Relaxed structures from a DFT study of IrF6 adsorbed on Ir(111)

They can include metastable forms and reference structures, such as a clean host or a free molecule. Learned potentials proposed many of the starting structures, and made any amorphous part.

A slab (F6Ir97), relaxed in rev-vdW-DF2 with the first 64 atoms held:
103
Lattice="10.9144 0 0 -5.4572 9.4522 0 0 0 27.5" pbc="T T F"
Ir 1.364 0.788 6
Ir 4.093 0.788 6
Ir 6.822 0.788 6
Ir 9.55 0.788 6
Ir 0 3.151 6
Ir 2.729 3.151 6
Ir 5.457 3.151 6
Ir 8.186 3.151 6
Ir -1.364 5.514 6
Ir 1.364 5.514 6
Ir 4.093 5.514 6
Ir 6.822 5.514 6
Ir -2.729 7.877 6
Ir 0 7.877 6
Ir 2.729 7.877 6
Ir 5.457 7.877 6
Ir 0 0 8.228
Ir 2.729 0 8.228
Ir 5.457 0 8.228
Ir 8.186 0 8.228
Ir -1.364 2.363 8.228
Ir 1.364 2.363 8.228
Ir 4.093 2.363 8.228
Ir 6.822 2.363 8.228
Ir -2.729 4.726 8.228
Ir 0 4.726 8.228
Ir 2.729 4.726 8.228
Ir 5.457 4.726 8.228
Ir -4.093 7.089 8.228
Ir -1.364 7.089 8.228
Ir 1.364 7.089 8.228
Ir 4.093 7.089 8.228
Ir 0 1.575 10.456
Ir 2.729 1.575 10.456
Ir 5.457 1.575 10.456
Ir 8.186 1.575 10.456
Ir -1.364 3.938 10.456
Ir 1.364 3.938 10.456
Ir 4.093 3.938 10.456
Ir 6.822 3.938 10.456
Ir -2.729 6.301 10.456
Ir 0 6.301 10.456
Ir 2.729 6.301 10.456
Ir 5.457 6.301 10.456
Ir -4.093 8.665 10.456
Ir -1.364 8.665 10.456
Ir 1.364 8.665 10.456
Ir 4.093 8.665 10.456
Ir 1.364 0.788 12.684
Ir 4.093 0.788 12.684
Ir 6.822 0.788 12.684
Ir 9.55 0.788 12.684
Ir 0 3.151 12.684
Ir 2.729 3.151 12.684
Ir 5.457 3.151 12.684
Ir 8.186 3.151 12.684
Ir -1.364 5.514 12.684
Ir 1.364 5.514 12.684
Ir 4.093 5.514 12.684
Ir 6.822 5.514 12.684
Ir -2.729 7.877 12.684
Ir 0 7.877 12.684
Ir 2.729 7.877 12.684
Ir 5.457 7.877 12.684
Ir 0.002 0 14.899
Ir 8.184 0.025 14.932
Ir 1.371 2.362 14.895
Ir 4.095 2.373 14.912
Ir 6.821 2.371 14.904
Ir 9.543 2.351 14.909
Ir 0.007 4.72 14.892
Ir 2.757 4.716 14.934
Ir 5.47 4.724 14.904
Ir 8.186 4.714 14.903
Ir -4.078 7.081 14.911
Ir -1.381 7.068 14.933
Ir 1.368 7.088 14.886
Ir 4.097 7.093 14.892
Ir -2.726 9.447 14.895
Ir -0.001 9.449 14.889
Ir 5.438 1.52 17.056
Ir 0.027 1.567 17.08
Ir 2.73 1.557 17.078
Ir 8.18 1.582 17.122
Ir -1.296 3.93 17.055
Ir 1.375 3.931 17.082
Ir 4.121 3.935 17.124
Ir 6.833 3.937 17.104
Ir -2.724 6.276 17.119
Ir 0.027 6.295 17.078
Ir 2.73 6.315 17.077
Ir 5.434 6.344 17.054
Ir 1.363 8.646 17.075
Ir -4.089 8.675 17.084
Ir -1.356 8.657 17.08
Ir 4.102 8.659 17.081
F 7.908 2.118 19.109
F 4.724 3.9 19.109
F -3.051 5.771 19.107
Ir 6.833 3.93 19.706
F 6.042 2.528 20.681
F 8.449 3.946 20.67
F 6.012 5.32 20.673

A slab (F6Ir97, net moment 1.3 μB), relaxed in rev-vdW-DF2 with the first 64 atoms held:
103
Lattice="10.9144 0 0 -5.4572 9.4522 0 0 0 27.5" pbc="T T F"
Ir 1.364 0.788 6
Ir 4.093 0.788 6
Ir 6.822 0.788 6
Ir 9.55 0.788 6
Ir 0 3.151 6
Ir 2.729 3.151 6
Ir 5.457 3.151 6
Ir 8.186 3.151 6
Ir -1.364 5.514 6
Ir 1.364 5.514 6
Ir 4.093 5.514 6
Ir 6.822 5.514 6
Ir -2.729 7.877 6
Ir 0 7.877 6
Ir 2.729 7.877 6
Ir 5.457 7.877 6
Ir 0 0 8.228
Ir 2.729 0 8.228
Ir 5.457 0 8.228
Ir 8.186 0 8.228
Ir -1.364 2.363 8.228
Ir 1.364 2.363 8.228
Ir 4.093 2.363 8.228
Ir 6.822 2.363 8.228
Ir -2.729 4.726 8.228
Ir 0 4.726 8.228
Ir 2.729 4.726 8.228
Ir 5.457 4.726 8.228
Ir -4.093 7.089 8.228
Ir -1.364 7.089 8.228
Ir 1.364 7.089 8.228
Ir 4.093 7.089 8.228
Ir 0 1.575 10.456
Ir 2.729 1.575 10.456
Ir 5.457 1.575 10.456
Ir 8.186 1.575 10.456
Ir -1.364 3.938 10.456
Ir 1.364 3.938 10.456
Ir 4.093 3.938 10.456
Ir 6.822 3.938 10.456
Ir -2.729 6.301 10.456
Ir 0 6.301 10.456
Ir 2.729 6.301 10.456
Ir 5.457 6.301 10.456
Ir -4.093 8.665 10.456
Ir -1.364 8.665 10.456
Ir 1.364 8.665 10.456
Ir 4.093 8.665 10.456
Ir 1.364 0.788 12.684
Ir 4.093 0.788 12.684
Ir 6.822 0.788 12.684
Ir 9.55 0.788 12.684
Ir 0 3.151 12.684
Ir 2.729 3.151 12.684
Ir 5.457 3.151 12.684
Ir 8.186 3.151 12.684
Ir -1.364 5.514 12.684
Ir 1.364 5.514 12.684
Ir 4.093 5.514 12.684
Ir 6.822 5.514 12.684
Ir -2.729 7.877 12.684
Ir 0 7.877 12.684
Ir 2.729 7.877 12.684
Ir 5.457 7.877 12.684
Ir 0.007 0.011 14.917
Ir 2.731 0.012 14.917
Ir -1.348 2.356 14.917
Ir 1.369 2.361 14.941
Ir 4.084 2.355 14.917
Ir 6.825 2.361 14.892
Ir -2.722 4.722 14.89
Ir 0.015 4.715 14.917
Ir 2.723 4.715 14.916
Ir 5.458 4.721 14.887
Ir -4.088 7.091 14.887
Ir -1.361 7.088 14.891
Ir 1.369 7.086 14.896
Ir 4.097 7.087 14.889
Ir 2.733 9.45 14.896
Ir 0.003 9.45 14.898
Ir -0.02 1.552 17.115
Ir 2.772 1.55 17.116
Ir 5.49 1.568 17.075
Ir 8.178 1.566 17.075
Ir 4.135 3.948 17.069
Ir 6.832 3.934 17.075
Ir -1.385 3.95 17.071
Ir 1.374 3.967 17.115
Ir -2.72 6.295 17.075
Ir 0.005 6.313 17.075
Ir 2.748 6.311 17.074
Ir 5.469 6.295 17.076
Ir -4.081 8.623 17.069
Ir -1.342 8.64 17.075
Ir 4.094 8.642 17.074
Ir 1.377 8.657 17.082
F -0.03 1.541 19.257
F 2.789 1.541 19.256
F 1.38 3.982 19.257
Ir 1.38 2.355 20.424
F 1.379 0.786 21.462
F 0.021 3.139 21.463
F 2.738 3.139 21.462
